Relaxed crystal structures

Hf8C3N5 (I4/mmm), relaxed in r2SCAN:
{"group": "I4/mmm", "cell": {"a": 6.462, "c": 9.138}, "sites": [["Hf", "4e", 0, 0, 0.2471], ["Hf", "8h", 0.2486, 0.2486, 0], ["Hf", "4d", 0, 0.5, 0.25], ["C", "2a", 0, 0, 0], ["C", "4c", 0, 0.5, 0], ["N", "2b", 0, 0, 0.5], ["N", "8f", 0.25, 0.25, 0.25]]}
